Relaxed structures from a DFT study of Ni on Si's site at the Si core of the basal 90° Shockley partial in SiC (P63mc)

They can include metastable forms and reference structures, such as a clean host or a free molecule. Learned potentials proposed many of the starting structures, and made any amorphous part.

The defect in the dipole's cell (C448NiSi447), relaxed in r2SCAN:
896
Lattice="19.5527 -20.1928 -1.5565 17.7566 20.1928 1.5522 0 0 12.3107" pbc="T T T"
Si 8.974 -2.387 -0.186
C 8.89 -5.504 -0.064
C 17.574 -17.965 -0.013
Si 19.366 -17.342 -0.008
C 19.452 -15.449 -0.01
Si 15.937 -14.795 -0.009
Si 21.241 -14.823 -0.011
C 15.969 -12.905 -0.011
C 21.282 -12.921 -0.013
Si 14.205 -12.275 -0.012
Si 19.511 -12.288 -0.012
Si 24.852 -12.309 -0.02
C 14.204 -10.402 -0.014
C 19.521 -10.395 -0.012
C 24.865 -10.398 -0.014
Si 12.429 -9.791 -0.016
Si 17.742 -9.765 -0.012
Si 23.084 -9.754 -0.012
Si 28.433 -9.762 -0.016
C 12.412 -7.917 -0.02
C 17.721 -7.873 -0.012
C 23.078 -7.843 -0.01
C 28.442 -7.833 -0.009
Si 8.883 -7.354 -0.037
Si 14.171 -7.283 -0.013
Si 19.491 -7.24 -0.01
Si 24.86 -7.196 -0.009
Si 30.235 -7.21 -0.014
C 14.131 -5.406 -0.01
C 19.439 -5.35 -0.009
C 24.834 -5.283 -0.005
C 30.263 -5.296 -0.015
Si 10.645 -4.887 -0.02
Si 5.408 -4.812 -0.022
Si 15.876 -4.748 -0.008
Si 21.204 -4.705 -0.011
Si 32.081 -4.693 -0.007
Si 26.625 -4.616 0.028
C 10.653 -3.056 -0.01
C 5.489 -2.926 -0.019
C 15.775 -2.857 -0.001
C 21.09 -2.81 -0.015
C 32.163 -2.786 -0.009
Si 13.99 -2.254 0.002
Si 3.788 -2.238 0.011
Si 19.27 -2.198 -0.008
Si 24.663 -2.108 0.007
Si 30.376 -2.123 -0.016
C 13.787 -0.366 0.026
C 19.063 -0.313 -0.008
C 36.001 -0.303 -0.005
C 26.583 -2.675 0.087
C 4.052 -0.346 0.072
Si 5.931 0.243 0.123
Si 11.992 0.228 0.07
Si 27.194 0.543 0.466
Si 9.406 0.204 1.201
C 8.071 -3.028 1.362
Si 25.085 0.54 1.428
C 8.968 2.095 1.413
C 20.228 -17.98 1.534
Si 22.037 -17.362 1.537
C 22.118 -15.466 1.529
C 16.806 -15.432 1.528
Si 23.918 -14.851 1.522
Si 18.583 -14.807 1.528
C 13.326 -12.881 1.528
C 18.623 -12.912 1.527
C 23.953 -12.939 1.521
Si 16.856 -12.28 1.526
Si 22.178 -12.295 1.525
C 11.549 -10.409 1.525
C 16.86 -10.397 1.526
C 22.191 -10.394 1.526
C 27.54 -10.409 1.523
Si 9.772 -9.807 1.521
Si 15.084 -9.776 1.526
Si 20.409 -9.761 1.527
Si 25.76 -9.754 1.525
C 9.765 -7.943 1.51
C 15.064 -7.893 1.524
C 20.392 -7.861 1.529
C 25.762 -7.832 1.529
Si 11.53 -7.325 1.524
Si 16.825 -7.256 1.528
Si 22.169 -7.224 1.529
Si 27.549 -7.188 1.534
C 6.256 -5.456 1.515
C 11.51 -5.464 1.528
C 16.774 -5.371 1.53
C 22.122 -5.329 1.529
C 27.558 -5.268 1.547
Si 8.029 -4.877 1.456
Si 13.243 -4.787 1.528
Si 18.529 -4.725 1.53
Si 23.896 -4.673 1.53
Si 29.385 -4.66 1.537
C 2.886 -2.871 1.542
C 13.169 -2.896 1.54
C 18.416 -2.832 1.532
C 23.784 -2.778 1.527
C 29.457 -2.764 1.542
Si 6.372 -2.358 1.526
Si 11.397 -2.311 1.525
Si 16.613 -2.216 1.539
Si 21.946 -2.173 1.527
Si 33.115 -2.176 1.534
C 21.708 -0.291 1.516
C 33.351 -0.282 1.506
Si 19.904 0.328 1.531
Si 35.156 0.336 1.527
C 14.385 2.178 1.548
C 19.73 2.22 1.537
Si 5.18 2.797 1.544
Si 10.753 2.757 1.515
Si 16.157 2.821 1.543
Si 21.474 2.864 1.534
C 5.247 4.697 1.535
C 10.688 4.66 1.53
C 16.069 4.712 1.541
C 21.398 4.749 1.54
C 31.92 4.78 1.545
Si 7.056 5.308 1.508
Si 12.47 5.315 1.538
Si 17.84 5.355 1.54
Si 23.149 5.405 1.545
Si 28.423 5.461 1.548
C 7.077 7.23 1.526
C 12.444 7.226 1.54
C 17.799 7.25 1.541
C 23.119 7.284 1.543
C 28.426 7.324 1.541
Si 10.655 7.854 1.537
Si 16.014 7.869 1.542
Si 21.343 7.887 1.541
Si 26.65 7.915 1.543
C 10.658 9.772 1.542
C 16.007 9.765 1.543
C 21.329 9.765 1.541
C 26.643 9.776 1.535
Si 14.229 10.402 1.544
Si 19.558 10.396 1.542
Si 24.867 10.383 1.538
C 14.251 12.309 1.547
C 19.571 12.287 1.544
C 24.866 12.251 1.534
Si 16.04 12.93 1.547
Si 21.347 12.899 1.541
C 21.388 14.781 1.543
Si 27.667 -2.092 1.618
C 11.156 -0.421 1.592
C 1.34 -0.317 1.552
C 16.396 -0.331 1.556
Si 3.149 0.302 1.568
Si 14.574 0.284 1.581
Si 29.931 0.393 1.552
C 3.35 2.194 1.551
C 30.084 2.287 1.564
C 24.906 2.394 1.553
Si 31.855 2.895 1.55
Si 26.655 3.002 1.606
C 26.662 4.855 1.573
C 16.094 14.825 1.55
Si 17.89 15.45 1.55
C 18.001 17.347 1.556
Si 16.252 17.994 1.554
C 6.743 -0.523 1.759
C 28.182 -0.248 1.792
C 8.276 -0.527 2.471
Si 8.808 -2.358 2.905
Si 8.883 -7.34 3.044
C 8.879 -5.48 3.019
Si 10.618 -4.832 3.048
Si 24.678 -2.118 3.042
C 24.385 -0.238 3
C 30.824 -0.247 3.035
Si 22.548 0.36 3.046
Si 7.941 2.719 2.972
C 7.953 4.642 3.026
C 17.575 -17.964 3.068
Si 19.365 -17.34 3.071
C 19.451 -15.447 3.068
Si 15.95 -14.78 3.067
Si 21.24 -14.822 3.067
C 15.977 -12.895 3.067
C 21.282 -12.92 3.064
Si 14.209 -12.275 3.067
Si 19.511 -12.287 3.066
Si 24.854 -12.311 3.058
C 14.207 -10.403 3.066
C 19.52 -10.395 3.066
C 24.867 -10.399 3.064
Si 12.432 -9.794 3.063
Si 17.742 -9.766 3.066
Si 23.084 -9.756 3.065
Si 28.433 -9.76 3.065
C 12.419 -7.926 3.058
C 17.72 -7.873 3.067
C 23.077 -7.845 3.067
C 28.442 -7.83 3.074
Si 14.174 -7.283 3.062
Si 19.49 -7.241 3.068
Si 24.858 -7.199 3.068
Si 30.234 -7.206 3.078
C 14.134 -5.406 3.063
C 19.437 -5.351 3.069
C 24.831 -5.289 3.068
C 30.262 -5.289 3.088
Si 5.408 -4.818 3.065
Si 15.876 -4.746 3.069
Si 21.202 -4.706 3.068
Si 32.087 -4.697 3.078
Si 26.62 -4.621 3.075
C 5.494 -2.94 3.073
C 10.575 -2.937 3.055
C 15.773 -2.853 3.076
C 21.085 -2.813 3.066
C 32.182 -2.802 3.085
C 26.568 -2.691 3.076
Si 3.783 -2.248 3.081
Si 13.982 -2.248 3.084
Si 19.268 -2.198 3.071
Si 30.413 -2.11 3.08
C 13.703 -0.366 3.139
C 3.969 -0.349 3.112
C 19.055 -0.314 3.067
C 35.997 -0.302 3.078
Si 5.763 0.24 3.147
Si 0.5 0.322 3.095
Si 17.253 0.311 3.082
Si 32.565 0.362 3.064
C 6.066 2.131 3.068
C 11.664 2.12 3.086
C 17.074 2.204 3.079
C 22.351 2.247 3.079
C 32.713 2.256 3.079
C 27.529 2.381 3.143
Si 13.455 2.782 3.088
Si 18.829 2.843 3.075
Si 24.064 2.935 3.097
Si 34.485 2.872 3.079
Si 29.277 3.003 3.094
C 13.378 4.681 3.079
C 18.743 4.73 3.078
C 24.028 4.806 3.097
C 29.3 4.855 3.081
Si 9.759 5.279 3.064
Si 15.159 5.334 3.081
Si 20.503 5.373 3.079
Si 31.069 5.438 3.083
Si 25.778 5.454 3.101
C 9.758 7.208 3.075
C 15.123 7.238 3.081
C 20.464 7.262 3.08
C 25.768 7.318 3.087
Si 7.978 7.863 3.069
Si 13.334 7.86 3.081
Si 18.684 7.878 3.08
Si 23.992 7.906 3.083
Si 29.31 7.921 3.08
C 13.332 9.767 3.083
C 18.672 9.765 3.081
C 23.982 9.772 3.078
Si 11.553 10.418 3.082
Si 16.899 10.399 3.082
Si 22.21 10.391 3.08
C 11.569 12.341 3.088
C 16.918 12.298 3.085
C 22.216 12.271 3.08
Si 13.366 12.95 3.086
Si 18.699 12.918 3.084
Si 23.99 12.868 3.073
C 18.752 14.808 3.087
C 13.412 14.85 3.089
Si 20.538 15.427 3.085
Si 15.221 15.467 3.09
C 15.326 17.366 3.092
Si 18.909 17.979 3.096
Si 11.823 0.219 3.186
Si 27.881 0.571 3.46
Si 8.339 0.213 4.293
C 8.057 -3.007 4.495
Si 29.975 0.545 4.496
C 8.795 2.081 4.503
C 20.225 -17.978 4.611
Si 22.033 -17.359 4.613
C 22.116 -15.464 4.605
C 16.804 -15.433 4.607
Si 18.583 -14.809 4.608
Si 23.917 -14.849 4.597
C 13.323 -12.887 4.605
C 18.623 -12.912 4.606
C 23.952 -12.938 4.597
Si 16.857 -12.28 4.607
Si 22.177 -12.295 4.603
C 11.55 -10.41 4.602
C 16.86 -10.397 4.606
C 22.191 -10.394 4.604
C 27.539 -10.409 4.6
Si 9.773 -9.809 4.597
Si 15.084 -9.774 4.605
Si 20.409 -9.76 4.605
Si 25.76 -9.753 4.603
C 9.766 -7.945 4.583
C 15.063 -7.89 4.603
C 20.393 -7.86 4.606
C 25.761 -7.829 4.607
Si 11.529 -7.323 4.588
Si 16.825 -7.256 4.606
Si 22.17 -7.222 4.606
Si 27.544 -7.177 4.613
C 6.257 -5.462 4.597
C 11.508 -5.458 4.581
C 16.774 -5.37 4.608
C 22.126 -5.325 4.607
C 27.534 -5.242 4.625
Si 8.021 -4.868 4.555
Si 13.249 -4.798 4.603
Si 18.529 -4.725 4.609
Si 23.903 -4.668 4.605
Si 29.337 -4.6 4.612
C 2.888 -2.865 4.622
C 13.183 -2.918 4.612
C 18.416 -2.832 4.611
C 23.807 -2.767 4.596
C 29.334 -2.623 4.611
Si 11.416 -2.364 4.625
Si 6.376 -2.299 4.609
Si 16.615 -2.217 4.616
Si 21.951 -2.171 4.601
Si 33.128 -2.174 4.615
C 1.352 -0.316 4.645
C 16.412 -0.331 4.622
C 21.693 -0.292 4.58
C 33.367 -0.282 4.615
Si 14.6 0.287 4.639
Si 19.895 0.328 4.601
Si 35.158 0.338 4.622
Si 25.101 0.39 4.586
C 3.364 2.189 4.636
C 14.401 2.18 4.622
C 19.721 2.22 4.615
C 24.955 2.289 4.623
C 30.147 2.397 4.618
Si 10.684 2.684 4.598
Si 5.2 2.782 4.628
Si 16.165 2.824 4.619
Si 21.462 2.865 4.615
Si 31.895 2.94 4.619
C 10.655 4.619 4.61
C 5.254 4.687 4.616
C 16.074 4.714 4.618
C 21.393 4.751 4.619
C 26.658 4.844 4.639
C 31.942 4.812 4.619
Si 7.063 5.294 4.588
Si 12.453 5.295 4.615
Si 17.843 5.356 4.618
Si 23.14 5.418 4.624
Si 28.423 5.453 4.627
C 7.079 7.222 4.604
C 12.436 7.215 4.617
C 17.801 7.251 4.619
C 23.114 7.292 4.622
C 28.425 7.32 4.621
Si 10.653 7.854 4.614
Si 16.015 7.87 4.619
Si 21.339 7.891 4.62
Si 26.65 7.917 4.623
C 10.658 9.772 4.619
C 16.007 9.765 4.621
C 21.327 9.768 4.619
C 26.643 9.776 4.614
Si 14.23 10.404 4.621
Si 19.557 10.397 4.62
Si 24.868 10.385 4.615
C 14.251 12.311 4.624
C 19.57 12.287 4.622
C 24.867 12.256 4.611
Si 16.04 12.93 4.624
Si 21.346 12.898 4.62
C 16.095 14.825 4.627
C 21.387 14.779 4.622
Si 17.891 15.451 4.628
C 18.002 17.349 4.634
Si 16.251 17.994 4.633
Si 27.371 -2.059 4.667
C 6.593 -0.403 4.688
Si 3.175 0.298 4.669
Si 26.663 2.987 4.657
C 11.026 -0.534 4.835
C 26.86 -0.233 4.753
C 9.483 -0.555 5.512
Si 8.975 -2.386 5.97
C 17.569 -17.965 6.148
C 19.451 -15.45 6.147
Si 15.937 -14.794 6.144
Si 21.24 -14.824 6.145
C 15.97 -12.905 6.144
C 21.282 -12.921 6.143
Si 14.205 -12.276 6.144
Si 19.511 -12.288 6.144
Si 24.852 -12.309 6.136
C 14.204 -10.402 6.143
C 19.52 -10.396 6.144
C 24.865 -10.397 6.141
Si 12.429 -9.791 6.141
Si 17.742 -9.765 6.145
Si 23.084 -9.755 6.143
Si 28.433 -9.76 6.14
C 12.412 -7.917 6.135
C 17.721 -7.873 6.145
C 23.076 -7.844 6.145
C 28.441 -7.829 6.147
Si 8.883 -7.354 6.119
Si 14.172 -7.283 6.143
Si 19.491 -7.24 6.146
Si 24.858 -7.197 6.147
Si 30.233 -7.203 6.14
C 8.89 -5.504 6.092
C 14.131 -5.405 6.146
C 19.438 -5.35 6.147
C 30.258 -5.284 6.138
Si 10.645 -4.887 6.135
Si 5.408 -4.812 6.134
Si 15.876 -4.748 6.148
Si 21.204 -4.705 6.146
Si 32.079 -4.687 6.146
C 10.653 -3.056 6.146
C 5.489 -2.926 6.137
C 21.091 -2.809 6.145
C 32.16 -2.783 6.142
Si 19.271 -2.197 6.15
Si 30.374 -2.094 6.133
C 24.237 -0.262 6.102
C 30.666 -0.208 6.092
Si 22.494 0.351 6.13
Si 32.495 0.373 6.129
C 11.69 2.121 6.141
C 22.347 2.246 6.148
Si 7.952 2.723 6.09
Si 24.068 2.932 6.149
C 7.957 4.645 6.125
Si 9.759 5.282 6.144
Si 7.977 7.863 6.146
Si 19.363 -17.343 6.15
C 24.829 -5.285 6.151
Si 26.616 -4.615 6.184
C 15.776 -2.857 6.155
C 26.554 -2.683 6.238
Si 13.991 -2.254 6.157
Si 3.788 -2.238 6.167
Si 24.64 -2.115 6.163
C 13.788 -0.366 6.182
C 4.051 -0.345 6.228
C 19.063 -0.312 6.154
C 35.997 -0.302 6.162
Si 11.993 0.228 6.226
Si 0.491 0.323 6.174
Si 17.247 0.311 6.166
C 6.097 2.14 6.184
C 17.071 2.203 6.162
C 32.703 2.258 6.155
C 27.515 2.372 6.188
Si 13.467 2.794 6.152
Si 18.828 2.84 6.158
Si 34.481 2.869 6.159
Si 29.269 2.958 6.163
C 13.383 4.688 6.155
C 18.743 4.728 6.158
C 24.028 4.802 6.155
C 29.294 4.827 6.163
Si 15.162 5.338 6.156
Si 20.502 5.372 6.159
Si 25.781 5.444 6.174
Si 31.063 5.429 6.158
C 9.758 7.21 6.152
C 15.124 7.24 6.157
C 20.464 7.262 6.159
C 25.769 7.311 6.164
Si 13.335 7.859 6.155
Si 18.684 7.878 6.159
Si 23.994 7.904 6.161
Si 29.31 7.92 6.159
C 13.334 9.765 6.158
C 18.672 9.765 6.159
C 23.983 9.771 6.155
Si 11.555 10.414 6.159
Si 16.898 10.399 6.16
Si 22.211 10.39 6.157
C 11.574 12.333 6.165
C 16.918 12.298 6.163
C 22.217 12.27 6.157
Si 13.369 12.948 6.166
Si 18.699 12.919 6.162
Si 23.991 12.865 6.152
C 13.417 14.848 6.17
C 18.752 14.81 6.165
Si 20.538 15.43 6.164
Si 15.224 15.466 6.168
C 15.334 17.364 6.172
Si 18.91 17.98 6.177
Si 5.93 0.243 6.278
Si 27.171 0.558 6.436
Si 9.406 0.204 7.356
C 8.071 -3.028 7.517
Si 25.105 0.533 7.549
Si 8.029 -4.877 7.612
C 8.968 2.095 7.568
C 20.226 -17.981 7.691
Si 22.036 -17.363 7.693
C 22.117 -15.466 7.685
C 16.798 -15.435 7.684
Si 23.918 -14.851 7.677
Si 18.579 -14.81 7.684
C 13.324 -12.889 7.682
C 18.62 -12.913 7.683
C 23.952 -12.939 7.677
Si 16.854 -12.283 7.683
Si 22.177 -12.295 7.681
C 11.549 -10.413 7.68
C 16.859 -10.399 7.682
C 22.191 -10.394 7.682
C 27.539 -10.408 7.678
Si 9.773 -9.809 7.677
Si 15.084 -9.777 7.682
Si 20.409 -9.761 7.683
Si 25.76 -9.753 7.68
C 9.765 -7.944 7.665
C 15.064 -7.894 7.68
C 20.393 -7.861 7.684
C 25.762 -7.83 7.684
Si 11.53 -7.325 7.68
Si 16.825 -7.256 7.684
Si 22.169 -7.223 7.684
Si 27.548 -7.184 7.69
C 6.256 -5.456 7.671
C 11.51 -5.464 7.683
C 16.774 -5.371 7.686
C 22.122 -5.328 7.686
C 27.555 -5.262 7.701
Si 13.243 -4.787 7.684
Si 18.529 -4.725 7.686
Si 23.896 -4.671 7.69
Si 29.379 -4.649 7.689
C 2.886 -2.871 7.698
C 13.169 -2.896 7.696
C 18.416 -2.832 7.689
C 23.785 -2.776 7.695
C 29.445 -2.746 7.691
Si 6.372 -2.358 7.681
Si 11.397 -2.311 7.68
Si 16.613 -2.216 7.696
Si 21.947 -2.173 7.69
Si 33.106 -2.174 7.688
Si 27.647 -2.062 7.739
C 11.156 -0.421 7.747
C 1.34 -0.317 7.71
C 16.396 -0.331 7.713
C 21.709 -0.291 7.692
C 33.324 -0.278 7.681
C 28.169 -0.223 7.716
Si 3.149 0.302 7.725
Si 14.574 0.284 7.737
Si 19.905 0.329 7.698
Si 35.142 0.338 7.694
Si 29.885 0.421 7.669
C 3.35 2.194 7.708
C 14.384 2.178 7.705
C 19.731 2.22 7.696
C 30.092 2.297 7.692
C 24.919 2.38 7.696
Si 5.18 2.797 7.7
Si 10.753 2.757 7.67
Si 16.157 2.821 7.7
Si 21.476 2.864 7.694
Si 31.855 2.898 7.691
Si 26.673 2.983 7.731
C 5.247 4.697 7.691
C 10.688 4.66 7.686
C 16.069 4.712 7.697
C 21.399 4.749 7.698
C 26.666 4.845 7.718
C 31.922 4.782 7.696
Si 7.055 5.308 7.664
Si 12.47 5.315 7.694
Si 17.84 5.355 7.696
Si 23.15 5.403 7.703
Si 28.427 5.452 7.702
C 7.077 7.23 7.682
C 12.444 7.226 7.695
C 17.799 7.25 7.697
C 23.12 7.282 7.7
C 28.427 7.319 7.697
Si 10.654 7.854 7.693
Si 16.014 7.87 7.697
Si 21.343 7.887 7.698
Si 26.652 7.913 7.701
C 10.657 9.772 7.697
C 16.007 9.765 7.699
C 21.329 9.765 7.697
C 26.644 9.775 7.692
Si 14.229 10.402 7.699
Si 19.558 10.396 7.698
Si 24.868 10.382 7.694
C 14.251 12.309 7.703
C 19.572 12.287 7.7
C 24.866 12.25 7.689
Si 16.04 12.93 7.703
Si 21.347 12.898 7.697
C 16.094 14.825 7.707
C 21.389 14.781 7.699
Si 17.89 15.45 7.706
C 18.001 17.347 7.713
Si 16.251 17.995 7.712
C 6.744 -0.523 7.914
C 8.277 -0.527 8.626
Si 8.808 -2.358 9.06
Si 7.941 2.719 9.127
C 17.564 -17.966 9.223
Si 19.36 -17.342 9.226
C 19.448 -15.449 9.223
Si 15.939 -14.791 9.224
Si 21.238 -14.823 9.222
C 15.971 -12.904 9.222
C 21.28 -12.921 9.22
Si 14.205 -12.28 9.223
Si 19.509 -12.288 9.222
Si 24.854 -12.311 9.213
C 14.206 -10.406 9.221
C 19.52 -10.396 9.222
C 24.867 -10.399 9.219
Si 12.432 -9.796 9.218
Si 17.741 -9.767 9.222
Si 23.085 -9.754 9.221
Si 28.433 -9.76 9.219
C 12.419 -7.927 9.213
C 17.721 -7.874 9.222
C 23.079 -7.842 9.223
C 28.442 -7.83 9.228
Si 8.883 -7.341 9.199
Si 14.174 -7.284 9.217
Si 19.49 -7.241 9.223
Si 24.862 -7.195 9.223
Si 30.234 -7.207 9.23
C 8.879 -5.48 9.174
C 14.134 -5.407 9.219
C 19.437 -5.352 9.225
C 24.839 -5.282 9.225
C 30.261 -5.291 9.238
Si 5.409 -4.818 9.22
Si 10.618 -4.832 9.204
Si 15.875 -4.746 9.225
Si 21.202 -4.707 9.225
Si 32.082 -4.695 9.231
Si 26.631 -4.608 9.233
C 5.495 -2.94 9.228
C 10.575 -2.937 9.211
C 15.772 -2.853 9.232
C 21.086 -2.815 9.226
C 32.169 -2.794 9.236
C 26.594 -2.662 9.244
Si 3.783 -2.248 9.237
Si 13.981 -2.248 9.24
Si 19.269 -2.199 9.229
Si 24.701 -2.112 9.204
Si 30.391 -2.12 9.235
C 19.055 -0.315 9.229
C 35.991 -0.302 9.236
C 24.462 -0.232 9.164
C 30.708 -0.238 9.212
Si 17.253 0.311 9.241
Si 22.585 0.362 9.209
Si 32.511 0.369 9.23
C 6.067 2.131 9.223
C 11.663 2.12 9.241
C 17.075 2.204 9.236
C 22.368 2.247 9.234
C 32.687 2.255 9.237
Si 13.455 2.782 9.244
Si 18.83 2.843 9.233
Si 34.471 2.869 9.236
Si 29.262 2.963 9.224
C 7.954 4.642 9.181
C 13.378 4.681 9.235
C 18.743 4.73 9.234
C 29.299 4.831 9.234
Si 9.759 5.279 9.22
Si 15.158 5.335 9.236
Si 20.503 5.373 9.235
Si 31.064 5.427 9.234
C 9.758 7.208 9.23
C 15.122 7.239 9.236
C 20.464 7.262 9.236
C 25.772 7.305 9.244
Si 7.978 7.863 9.225
Si 13.333 7.86 9.236
Si 18.684 7.878 9.236
Si 23.997 7.9 9.238
Si 29.31 7.915 9.236
C 13.332 9.767 9.238
C 18.672 9.765 9.237
C 23.985 9.768 9.233
Si 11.553 10.419 9.236
Si 16.899 10.399 9.238
Si 22.212 10.389 9.235
C 11.568 12.343 9.24
C 16.918 12.298 9.241
C 22.217 12.27 9.235
Si 18.699 12.918 9.24
Si 23.991 12.868 9.228
Si 13.365 12.952 9.241
C 18.752 14.808 9.243
C 13.409 14.853 9.243
Si 20.538 15.427 9.24
Si 15.219 15.469 9.244
C 15.32 17.369 9.248
C 13.702 -0.366 9.294
C 3.97 -0.35 9.267
Si 5.764 0.24 9.302
Si 11.822 0.219 9.342
Si 0.497 0.321 9.252
C 27.541 2.357 9.252
Si 24.086 2.927 9.251
C 24.036 4.798 9.251
Si 25.79 5.434 9.257
Si 18.908 17.979 9.252
Ni 27.811 0.435 9.516
Si 8.339 0.213 10.448
C 9.766 -7.946 10.738
Si 11.529 -7.323 10.743
C 11.508 -5.459 10.736
Si 8.021 -4.868 10.71
C 8.057 -3.007 10.651
C 21.715 -0.293 10.734
Si 25.22 0.412 10.748
Si 29.882 0.528 10.689
C 8.795 2.081 10.658
Si 7.063 5.294 10.743
C 20.225 -17.979 10.763
Si 22.034 -17.359 10.766
C 22.116 -15.464 10.759
C 16.798 -15.437 10.762
Si 18.579 -14.81 10.763
Si 23.917 -14.849 10.752
C 13.322 -12.892 10.762
C 18.62 -12.914 10.761
C 23.952 -12.938 10.752
Si 16.854 -12.283 10.761
Si 22.177 -12.294 10.757
C 11.55 -10.412 10.756
C 16.859 -10.399 10.761
C 22.191 -10.393 10.759
C 27.539 -10.41 10.755
Si 9.773 -9.809 10.751
Si 15.084 -9.775 10.759
Si 20.41 -9.76 10.76
Si 25.761 -9.753 10.758
C 15.063 -7.891 10.758
C 20.395 -7.859 10.761
C 25.762 -7.829 10.763
Si 16.824 -7.256 10.761
Si 22.172 -7.221 10.762
Si 27.545 -7.179 10.768
C 6.257 -5.462 10.752
C 16.773 -5.371 10.763
C 22.13 -5.323 10.763
C 27.539 -5.245 10.78
Si 13.249 -4.798 10.758
Si 18.528 -4.726 10.764
Si 23.908 -4.664 10.762
Si 29.345 -4.618 10.77
C 2.889 -2.865 10.777
C 13.183 -2.918 10.767
C 18.414 -2.834 10.767
C 23.82 -2.762 10.754
C 29.355 -2.662 10.772
Si 11.416 -2.364 10.781
Si 6.376 -2.299 10.764
Si 16.614 -2.217 10.771
Si 21.96 -2.172 10.757
Si 33.118 -2.176 10.768
Si 27.448 -2.051 10.836
C 6.593 -0.403 10.844
C 1.355 -0.317 10.798
C 16.409 -0.331 10.777
C 33.337 -0.282 10.766
Si 3.177 0.298 10.823
Si 14.598 0.286 10.794
Si 19.906 0.328 10.756
Si 35.145 0.337 10.775
C 3.365 2.188 10.791
C 14.4 2.18 10.777
C 19.728 2.22 10.769
C 24.973 2.29 10.783
C 30.09 2.357 10.783
Si 10.684 2.684 10.754
Si 5.2 2.782 10.783
Si 16.165 2.824 10.774
Si 21.472 2.864 10.768
Si 26.697 2.925 10.813
Si 31.863 2.919 10.778
C 10.655 4.619 10.765
C 5.254 4.687 10.771
C 16.074 4.714 10.773
C 21.397 4.75 10.773
C 26.674 4.809 10.792
C 31.923 4.793 10.776
Si 12.453 5.295 10.771
Si 17.842 5.356 10.773
Si 23.145 5.414 10.777
Si 28.428 5.436 10.781
C 7.08 7.222 10.759
C 12.436 7.215 10.773
C 17.8 7.251 10.774
C 23.116 7.289 10.776
C 28.427 7.309 10.776
Si 10.652 7.854 10.769
Si 16.015 7.87 10.774
Si 21.341 7.889 10.775
Si 26.654 7.91 10.777
C 10.657 9.773 10.774
C 16.007 9.765 10.776
C 21.328 9.767 10.774
C 26.645 9.772 10.769
Si 14.23 10.405 10.776
Si 19.558 10.396 10.776
Si 24.87 10.383 10.77
C 14.25 12.312 10.779
C 19.571 12.287 10.778
C 24.868 12.254 10.766
Si 16.04 12.931 10.779
Si 21.346 12.897 10.775
C 16.093 14.827 10.782
C 21.388 14.779 10.777
Si 17.89 15.451 10.783
C 17.999 17.35 10.789
Si 16.247 17.995 10.788
C 11.026 -0.535 10.991
C 27.056 -0.192 11.085
C 9.483 -0.555 11.668
C 24.291 -0.249 12.245
C 30.614 -0.225 12.249
Si 7.952 2.723 12.246
Si 0.493 0.322 12.324
Si 17.247 0.311 12.318
Si 22.526 0.353 12.274
Si 32.485 0.371 12.287
C 6.098 2.14 12.339
C 11.69 2.121 12.296
C 17.072 2.203 12.315
C 22.357 2.246 12.302
C 32.685 2.253 12.312
Si 13.467 2.794 12.307
Si 18.83 2.84 12.31
Si 24.076 2.935 12.305
Si 29.251 2.948 12.348
Si 34.472 2.867 12.315
C 7.957 4.645 12.281
C 13.383 4.688 12.31
C 18.743 4.728 12.312
C 24.032 4.803 12.308
C 29.291 4.818 12.326
Si 9.759 5.282 12.299
Si 15.161 5.338 12.311
Si 20.503 5.372 12.312
Si 25.788 5.432 12.325
Si 31.058 5.422 12.318
C 9.759 7.21 12.307
C 15.124 7.24 12.312
C 20.464 7.262 12.313
C 25.773 7.303 12.316
Si 7.978 7.863 12.302
Si 13.335 7.859 12.311
Si 18.684 7.878 12.314
Si 23.996 7.9 12.314
Si 29.309 7.918 12.313
C 13.334 9.765 12.313
C 18.672 9.765 12.314
C 23.985 9.768 12.31
Si 11.555 10.414 12.314
Si 16.898 10.399 12.315
Si 22.212 10.389 12.312
C 11.574 12.331 12.318
C 16.918 12.298 12.318
C 22.217 12.269 12.313
Si 13.368 12.949 12.32
Si 18.699 12.919 12.317
Si 23.991 12.865 12.307
C 13.415 14.85 12.323
C 18.752 14.809 12.32
Si 20.538 15.43 12.319
Si 15.222 15.467 12.323
C 15.327 17.366 12.327
Si 18.91 17.98 12.331
C 27.508 2.357 12.406
